Relaxed point defects in HfScFe4 (F-43m)

Each is one defect in a periodic cell, named by the atoms that it adds and removes. Nearby atoms may have rearranged, and its site needn't be the most stable one. Unless it was free, the lattice is the bulk crystal's, which may come from another functional.

One Sc vacancy (Fe32Hf8Sc7, net moment 58 μB), relaxed in r2SCAN:
47
Lattice="7.0319 0 -7.0319 -7.0319 -7.0319 0 0 7.0319 -7.0319" pbc="T T T"
Hf 0.103 0.103 -13.961
Hf 3.413 3.413 -13.961
Sc 5.274 5.274 -12.326
Fe 0.862 -0.899 -11.409
Fe -0.899 0.862 -11.409
Fe 4.415 2.654 -11.409
Fe 2.654 4.415 -11.409
Hf 3.413 0.103 -10.651
Hf 0.103 3.413 -10.651
Fe -0.882 -0.882 -9.666
Fe 4.398 4.398 -9.666
Fe 0.862 0.862 -9.649
Fe 2.654 2.654 -9.649
Sc 1.778 -1.758 -8.79
Sc 5.274 1.738 -8.79
Sc -1.758 1.778 -8.79
Sc 1.738 5.274 -8.79
Fe 0.862 -4.378 -7.931
Fe -0.882 -2.634 -7.914
Fe -2.634 -0.882 -7.914
Fe 4.397 -0.881 -7.913
Fe -4.378 0.862 -7.931
Fe 2.637 0.879 -7.911
Fe 0.879 2.637 -7.911
Fe -0.881 4.397 -7.913
Hf 0 0 -7.032
Hf 3.516 3.516 -7.032
Fe -0.899 -4.378 -6.17
Fe 0.862 -2.617 -6.17
Fe -4.378 -0.899 -6.17
Fe 2.637 -0.88 -6.153
Fe -2.617 0.862 -6.17
Fe 4.396 0.879 -6.153
Fe -0.88 2.637 -6.153
Fe 0.879 4.396 -6.153
Sc -1.758 -1.758 -5.254
Sc 1.758 1.758 -5.274
Fe -2.636 -4.395 -4.395
Fe -4.395 -2.636 -4.395
Fe 0.879 -0.88 -4.395
Fe -0.88 0.879 -4.395
Hf 3.516 0 -3.516
Hf 0 3.516 -3.516
Fe -4.395 -4.395 -2.636
Fe -2.635 -2.635 -2.635
Fe -0.881 -0.881 -2.635
Fe 0.879 0.879 -2.636

One Hf vacancy (Fe32Hf7Sc8, net moment 59.2 μB), relaxed in r2SCAN:
47
Lattice="7.0319 0 -7.0319 -7.0319 -7.0319 0 0 7.0319 -7.0319" pbc="T T T"
Hf 3.516 3.516 -14.034
Sc 1.615 1.615 -12.449
Sc 5.417 5.417 -12.449
Fe 0.914 -0.914 -11.37
Fe -0.914 0.914 -11.37
Fe 4.39 2.642 -11.422
Fe 2.642 4.39 -11.422
Hf 3.516 0.03 -10.548
Hf 0.03 3.516 -10.548
Hf 7.002 3.516 -10.548
Hf 3.516 7.002 -10.548
Fe -0.881 -0.881 -9.673
Fe 0.881 0.881 -9.673
Fe 2.642 2.642 -9.674
Fe 4.39 4.39 -9.674
Sc 1.755 -1.755 -8.787
Sc -1.755 1.755 -8.787
Sc 5.417 1.615 -8.647
Sc 1.615 5.417 -8.647
Fe 0.914 -4.338 -7.946
Fe -0.881 -2.641 -7.913
Fe -2.641 -0.881 -7.913
Fe 4.338 -0.914 -7.946
Fe -4.338 0.914 -7.946
Fe 2.641 0.881 -7.913
Fe 0.881 2.641 -7.913
Fe -0.914 4.338 -7.946
Hf 3.516 3.516 -7.062
Hf 0 0 -7.032
Fe 0.881 -2.641 -6.151
Fe 2.641 -0.881 -6.151
Fe -2.641 0.881 -6.151
Fe -0.881 2.641 -6.151
Fe -0.914 -4.338 -6.118
Fe -4.338 -0.914 -6.118
Fe 4.338 0.914 -6.118
Fe 0.914 4.338 -6.118
Sc -1.755 -1.755 -5.277
Sc 1.755 1.755 -5.277
Fe -2.645 -4.387 -4.387
Fe -4.387 -2.645 -4.387
Fe 0.881 -0.881 -4.391
Fe -0.881 0.881 -4.391
Fe -0.914 -0.914 -2.694
Fe 0.914 0.914 -2.694
Fe -4.387 -4.387 -2.645
Fe -2.645 -2.645 -2.645

One Fe vacancy (Fe31Hf8Sc8, net moment 54.4 μB), relaxed in r2SCAN:
47
Lattice="7.0319 0 -7.0319 -7.0319 -7.0319 0 0 7.0319 -7.0319" pbc="T T T"
Hf 0.009 0.009 -14.055
Hf 3.527 3.527 -14.061
Sc 1.773 1.773 -12.291
Sc 5.294 5.294 -12.32
Fe 0.879 -0.88 -11.422
Fe -0.88 0.879 -11.422
Fe 4.413 2.655 -11.409
Fe 2.655 4.413 -11.409
Hf 3.527 0.003 -10.537
Hf 0.003 3.527 -10.537
Fe -0.899 -0.899 -9.683
Fe 0.877 0.877 -9.67
Fe 2.655 2.655 -9.651
Sc 1.757 -1.765 -8.797
Sc 5.294 1.744 -8.77
Sc -1.765 1.757 -8.797
Sc 1.744 5.294 -8.77
Fe 0.879 -4.39 -7.912
Fe -0.899 -2.651 -7.931
Fe -2.651 -0.899 -7.931
Fe 4.401 -0.876 -7.908
Fe -4.39 0.879 -7.912
Fe 2.642 0.877 -7.915
Fe 0.877 2.642 -7.915
Fe -0.876 4.401 -7.908
Hf -0.016 -0.016 -7.048
Hf 3.493 3.493 -6.991
Fe -0.88 -4.39 -6.153
Fe 0.877 -2.638 -6.155
Fe -4.39 -0.88 -6.153
Fe 2.642 -0.883 -6.155
Fe -2.638 0.877 -6.155
Fe 4.394 0.879 -6.153
Fe -0.883 2.642 -6.155
Fe 0.879 4.394 -6.153
Sc -1.765 -1.765 -5.275
Sc 1.744 1.744 -5.288
Fe -2.642 -4.396 -4.396
Fe -4.396 -2.642 -4.396
Fe 0.877 -0.883 -4.39
Fe -0.883 0.877 -4.39
Hf 3.493 0.041 -3.539
Hf 0.041 3.493 -3.539
Fe -4.396 -4.396 -2.642
Fe -2.637 -2.637 -2.637
Fe -0.876 -0.876 -2.631
Fe 0.879 0.879 -2.638
